Relaxed structures from a DFT study of the reaction C4H9S* → C4H8 + SH* at a full inhibitor layer of butanethiol (bound by BuSH + OH* → C4H9S* + H2O; 5.6 per nm²) on Cu2O(100) with 5.6 bridging OH per nm² (a model of copper's native oxide)

They can include metastable forms and reference structures, such as a clean host or a free molecule. Learned potentials proposed many of the starting structures, and made any amorphous part.

A slab (C32Cu64H80O32S8), relaxed in r2SCAN+rVV10 with the first 56 atoms held:
216
Lattice="11.9648 0 0 0 11.9648 0 0 0 30" pbc="T T F"
H 2.984 0.804 6.008
H 8.967 0.816 6.012
H 5.975 3.802 6.002
H 11.955 3.81 6.005
H 2.991 6.791 6.003
H 8.97 6.787 6
H 5.982 9.79 6.003
H 11.963 9.783 6.015
O 5.976 2.989 6.521
O 11.957 2.994 6.521
O 2.989 5.976 6.522
O 8.971 5.975 6.521
O 5.98 8.975 6.521
O 11.962 8.967 6.53
O 2.984 11.954 6.526
O 8.966 11.963 6.525
Cu 1.565 0.014 7.71
Cu 4.402 0.014 7.711
Cu 7.549 0.019 7.712
Cu 10.384 0.017 7.71
Cu 1.411 3.013 7.706
Cu 4.558 3.011 7.706
Cu 7.394 3.013 7.707
Cu 10.54 3.014 7.707
Cu 1.57 6.001 7.707
Cu 4.406 5.999 7.709
Cu 7.552 5.999 7.706
Cu 10.388 6.001 7.708
Cu 1.416 8.988 7.714
Cu 4.563 8.997 7.707
Cu 7.397 8.995 7.708
Cu 10.542 8.988 7.713
O 5.975 0.001 8.656
O 2.984 2.989 8.651
O 8.967 2.991 8.653
O 5.98 5.982 8.652
O 11.962 5.983 8.652
O 2.992 8.972 8.655
O 8.968 8.971 8.656
O 11.957 11.963 8.655
Cu 2.983 1.487 9.713
Cu 5.978 1.505 9.71
Cu 8.969 1.488 9.714
Cu 11.959 1.503 9.708
Cu 2.985 4.491 9.708
Cu 5.98 4.481 9.716
Cu 8.97 4.493 9.71
Cu 11.96 4.482 9.714
Cu 2.989 7.469 9.715
Cu 5.978 7.486 9.708
Cu 8.969 7.469 9.718
Cu 11.961 7.485 9.71
Cu 2.986 10.476 9.71
Cu 5.977 10.463 9.717
Cu 8.969 10.476 9.71
Cu 11.958 10.46 9.715
O 0.005 2.99 10.789
O 5.985 2.991 10.792
O 2.995 5.977 10.79
O 8.978 5.978 10.793
O 0.002 8.97 10.793
O 5.988 8.97 10.791
O 2.992 11.962 10.792
O 8.979 11.962 10.792
Cu 1.5 2.986 11.854
Cu 4.508 2.99 11.881
Cu 7.482 2.984 11.854
Cu 10.493 2.988 11.879
Cu 1.519 5.979 11.879
Cu 4.491 5.976 11.854
Cu 7.501 5.979 11.881
Cu 10.474 5.976 11.856
Cu 1.499 8.965 11.855
Cu 4.51 8.968 11.879
Cu 7.484 8.968 11.854
Cu 10.492 8.97 11.884
Cu 1.516 11.962 11.88
Cu 4.489 11.959 11.854
Cu 7.5 11.961 11.878
Cu 10.474 11.959 11.856
O 2.995 2.99 12.91
O 8.979 2.984 12.907
O 0.006 5.978 12.909
O 5.987 5.978 12.909
O 2.996 8.963 12.907
O 8.978 8.969 12.911
O 0.004 11.96 12.912
O 5.986 11.958 12.907
Cu 3.166 1.412 13.889
Cu 9.152 1.41 13.891
Cu 0.184 1.554 13.918
Cu 6.162 1.552 13.916
Cu 0.175 4.401 13.891
Cu 6.155 4.4 13.889
Cu 3.177 4.546 13.919
Cu 9.156 4.541 13.916
Cu 3.169 7.388 13.891
Cu 9.148 7.39 13.888
Cu 0.181 7.536 13.918
Cu 6.167 7.535 13.918
Cu 0.172 10.379 13.887
Cu 6.157 10.382 13.89
Cu 3.175 10.517 13.919
Cu 9.16 10.526 13.921
S 9.639 0.002 15.414
S 0.665 2.994 15.413
S 6.643 2.991 15.411
S 3.658 5.984 15.416
S 9.628 5.981 15.413
S 0.661 8.975 15.414
S 6.651 8.975 15.411
S 3.647 11.963 15.409
H 4.35 2.776 16.167
H 10.337 2.782 16.172
H 1.364 5.77 16.173
H 7.334 5.767 16.17
H 4.358 8.764 16.171
H 10.332 8.758 16.169
H 1.355 11.75 16.169
H 7.346 11.754 16.173
C 2.294 0.057 16.658
C 8.284 0.061 16.663
C 5.288 3.048 16.658
C 11.276 3.054 16.662
C 2.302 6.042 16.663
C 8.273 6.039 16.66
C 5.297 9.035 16.661
C 11.27 9.031 16.66
H 2.218 1.101 16.967
H 8.208 1.106 16.971
H 5.21 4.092 16.969
H 11.2 4.098 16.97
H 2.225 7.087 16.972
H 8.197 7.083 16.97
H 5.221 10.08 16.969
H 11.191 10.075 16.97
H 5.613 1.1 17.491
H 11.6 1.107 17.498
H 2.627 4.096 17.5
H 8.6 4.091 17.495
H 5.621 7.089 17.498
H 11.597 7.083 17.494
H 2.622 10.074 17.493
H 8.61 10.079 17.499
C 5.584 2.139 17.836
C 11.573 2.147 17.84
C 2.599 5.136 17.842
C 8.571 5.131 17.838
C 5.593 8.129 17.84
C 11.567 8.123 17.838
C 2.593 11.114 17.836
C 8.581 11.119 17.842
H 0.605 2.377 18.234
H 6.581 2.37 18.231
H 3.596 5.366 18.236
H 9.568 5.362 18.232
H 0.599 8.354 18.233
H 6.589 8.36 18.235
H 3.59 11.346 18.23
H 9.578 11.35 18.236
H 3.558 2.058 18.549
H 9.547 2.069 18.555
H 6.545 5.05 18.553
H 0.573 5.058 18.557
H 3.566 8.049 18.552
H 9.541 8.041 18.551
H 0.567 11.033 18.552
H 6.555 11.04 18.556
C 4.552 2.294 18.947
C 10.535 8.277 18.949
C 1.561 11.269 18.949
C 10.542 2.303 18.953
C 1.568 5.292 18.954
C 7.539 5.285 18.951
C 4.56 8.285 18.951
C 7.549 11.275 18.954
H 1.521 0.355 19.255
H 7.509 0.362 19.259
H 4.51 3.345 19.253
H 10.502 3.354 19.259
H 1.528 6.344 19.26
H 7.499 6.336 19.257
H 4.519 9.337 19.256
H 10.494 9.328 19.255
H 4.87 0.366 19.898
H 10.856 0.374 19.903
H 1.882 3.363 19.905
H 7.858 3.356 19.9
H 10.852 6.348 19.9
H 4.876 6.357 19.902
H 1.88 9.341 19.9
H 7.867 9.347 19.905
C 4.835 1.425 20.165
C 10.824 1.434 20.17
C 1.85 4.423 20.172
C 7.823 4.415 20.168
C 4.842 7.416 20.169
C 10.818 7.408 20.167
C 1.846 10.4 20.167
C 7.833 10.407 20.172
H 5.798 1.682 20.614
H 11.789 1.687 20.618
H 2.815 4.676 20.62
H 8.786 4.671 20.617
H 5.805 7.672 20.618
H 11.781 7.664 20.617
H 2.809 10.656 20.615
H 8.797 10.662 20.62
H 4.066 1.552 20.929
H 10.056 1.563 20.936
H 7.054 4.541 20.933
H 1.083 4.552 20.938
H 4.072 7.545 20.934
H 10.048 7.535 20.932
H 1.077 10.528 20.932
H 7.064 10.535 20.937

A slab (C28Cu64H72O32S8), relaxed in r2SCAN+rVV10 with the first 56 atoms held:
204
Lattice="11.9648 0 0 0 11.9648 0 0 0 30" pbc="T T F"
H 2.984 0.804 6.008
H 8.967 0.816 6.012
H 5.975 3.802 6.002
H 11.955 3.81 6.005
H 2.991 6.791 6.003
H 8.97 6.787 6
H 5.982 9.79 6.003
H 11.963 9.783 6.015
O 5.976 2.989 6.521
O 11.957 2.994 6.521
O 2.989 5.976 6.522
O 8.971 5.975 6.521
O 5.98 8.975 6.521
O 11.962 8.967 6.53
O 2.984 11.954 6.526
O 8.966 11.963 6.525
Cu 1.565 0.014 7.71
Cu 4.402 0.014 7.711
Cu 7.549 0.019 7.712
Cu 10.384 0.017 7.71
Cu 1.411 3.013 7.706
Cu 4.558 3.011 7.706
Cu 7.394 3.013 7.707
Cu 10.54 3.014 7.707
Cu 1.57 6.001 7.707
Cu 4.406 5.999 7.709
Cu 7.552 5.999 7.706
Cu 10.388 6.001 7.708
Cu 1.416 8.988 7.714
Cu 4.563 8.997 7.707
Cu 7.397 8.995 7.708
Cu 10.542 8.988 7.713
O 5.975 0.001 8.656
O 2.984 2.989 8.651
O 8.967 2.991 8.653
O 5.98 5.982 8.652
O 11.962 5.983 8.652
O 2.992 8.972 8.655
O 8.968 8.971 8.656
O 11.957 11.963 8.655
Cu 2.983 1.487 9.713
Cu 5.978 1.505 9.71
Cu 8.969 1.488 9.714
Cu 11.959 1.503 9.708
Cu 2.985 4.491 9.708
Cu 5.98 4.481 9.716
Cu 8.97 4.493 9.71
Cu 11.96 4.482 9.714
Cu 2.989 7.469 9.715
Cu 5.978 7.486 9.708
Cu 8.969 7.469 9.718
Cu 11.961 7.485 9.71
Cu 2.986 10.476 9.71
Cu 5.977 10.463 9.717
Cu 8.969 10.476 9.71
Cu 11.958 10.46 9.715
O 0.011 2.989 10.79
O 5.977 2.99 10.794
O 2.98 5.977 10.792
O 8.987 5.979 10.794
O 5.977 8.971 10.788
O 11.955 8.97 10.792
O 3.005 11.963 10.791
O 8.988 11.962 10.789
Cu 10.486 0.003 11.848
Cu 1.531 0 11.882
Cu 7.51 0.001 11.872
Cu 1.502 2.996 11.864
Cu 4.505 3.001 11.892
Cu 7.479 3.001 11.85
Cu 10.496 3.004 11.875
Cu 1.509 5.969 11.892
Cu 4.478 5.985 11.855
Cu 7.501 5.984 11.87
Cu 10.476 5.967 11.868
Cu 1.487 8.957 11.852
Cu 4.501 8.958 11.879
Cu 7.468 8.962 11.859
Cu 10.478 8.957 11.88
Cu 4.506 11.959 11.85
O 0.014 0.004 12.906
O 2.994 3.016 12.926
O 8.98 3.028 12.899
O 0 5.952 12.933
O 5.985 6.005 12.894
O 2.982 8.944 12.902
O 8.965 8.943 12.912
O 6.003 11.952 12.905
Cu 6.104 10.341 13.848
Cu 3.155 1.426 13.888
Cu 9.153 1.446 13.866
Cu 0.194 1.554 13.926
Cu 6.157 1.56 13.898
Cu 0.174 4.383 13.925
Cu 6.143 4.431 13.882
Cu 3.168 4.568 13.948
Cu 9.109 4.572 13.941
Cu 3.128 7.383 13.914
Cu 9.154 7.378 13.901
Cu 0.179 7.514 13.933
Cu 6.105 7.597 13.861
Cu 0.17 10.389 13.885
Cu 3.182 10.519 13.881
Cu 9.195 10.506 13.891
S 9.612 0.01 15.369
S 0.65 2.972 15.449
S 6.624 3.008 15.391
S 0.651 8.977 15.406
S 3.697 11.957 15.365
S 3.631 6.002 15.458
S 9.569 5.993 15.463
S 6.396 8.974 15.478
H 5.137 8.978 15.976
H 7.288 11.801 16.035
H 10.311 2.721 16.172
H 4.334 2.786 16.154
H 1.334 5.786 16.208
H 7.249 5.81 16.165
H 10.325 8.789 16.168
H 1.447 11.679 16.222
C 8.218 0.037 16.572
C 5.273 3.057 16.644
C 11.242 2.989 16.68
C 2.273 6.043 16.704
C 8.178 6.081 16.673
C 11.267 9.047 16.659
C 2.407 11.937 16.675
H 8.168 1.061 16.948
H 11.149 4.023 17.017
H 5.195 4.1 16.956
H 2.206 7.082 17.033
H 8.098 7.128 16.974
H 11.204 10.091 16.973
H 2.336 0.995 17.053
H 8.511 9.998 17.269
H 2.809 9.946 17.357
H 11.575 1.02 17.462
H 5.586 1.105 17.47
H 2.617 4.084 17.502
H 8.474 4.14 17.535
H 11.568 7.092 17.485
C 8.428 11.004 17.692
C 11.538 2.05 17.834
C 5.573 2.143 17.816
C 11.549 8.13 17.833
C 2.789 10.961 17.772
C 2.56 5.114 17.868
C 8.445 5.184 17.866
H 3.806 11.181 18.118
H 0.567 2.273 18.24
H 6.577 2.36 18.202
H 0.58 8.348 18.237
H 6.34 10.893 18.158
H 9.376 11.214 18.201
H 3.541 5.357 18.295
H 9.436 5.412 18.278
H 9.508 1.941 18.542
H 3.553 2.097 18.548
H 0.518 4.966 18.525
H 6.405 5.117 18.547
H 9.518 8.059 18.532
H 0.813 10.79 18.604
C 7.283 11.045 18.697
C 10.502 2.162 18.948
C 4.554 2.308 18.94
C 10.509 8.289 18.937
C 1.494 5.222 18.954
C 7.393 5.357 18.957
C 1.827 11.018 18.953
H 7.228 0.081 19.137
H 10.47 9.341 19.243
H 1.789 0.079 19.34
H 10.46 3.199 19.3
H 4.537 3.356 19.256
H 1.415 6.265 19.277
H 7.35 6.412 19.253
H 7.417 8.994 19.381
H 2.276 9.033 19.706
H 10.842 0.192 19.794
C 7.414 10.004 19.799
H 4.825 0.363 19.867
H 1.836 3.285 19.88
H 7.723 3.436 19.911
H 10.816 6.359 19.886
C 10.798 1.235 20.119
C 4.828 1.419 20.145
C 2.218 10.062 20.072
C 1.769 4.338 20.163
C 7.671 4.494 20.18
C 10.781 7.418 20.156
H 8.344 10.134 20.358
H 6.586 10.07 20.508
H 3.199 10.319 20.479
H 11.763 1.476 20.574
H 5.804 1.642 20.584
H 2.714 4.608 20.642
H 8.627 4.762 20.638
H 11.74 7.671 20.614
H 10.033 1.311 20.895
H 4.074 1.564 20.922
H 0.978 4.432 20.911
H 6.894 4.608 20.939
H 10.004 7.545 20.913
H 1.498 10.086 20.892

A molecule (C4H8), relaxed in r2SCAN+rVV10:
12
C4H8
C -0.404 -0.558 1.236
C 0.645 0.326 0.583
C 0.483 0.538 -0.889
C -0.476 0.03 -1.656
H -1.405 -0.141 1.11
H -0.404 -1.559 0.801
H -0.215 -0.658 2.305
H 1.645 -0.089 0.762
H 0.661 1.307 1.072
H 1.237 1.173 -1.35
H -1.254 -0.608 -1.256
H -0.513 0.24 -2.717
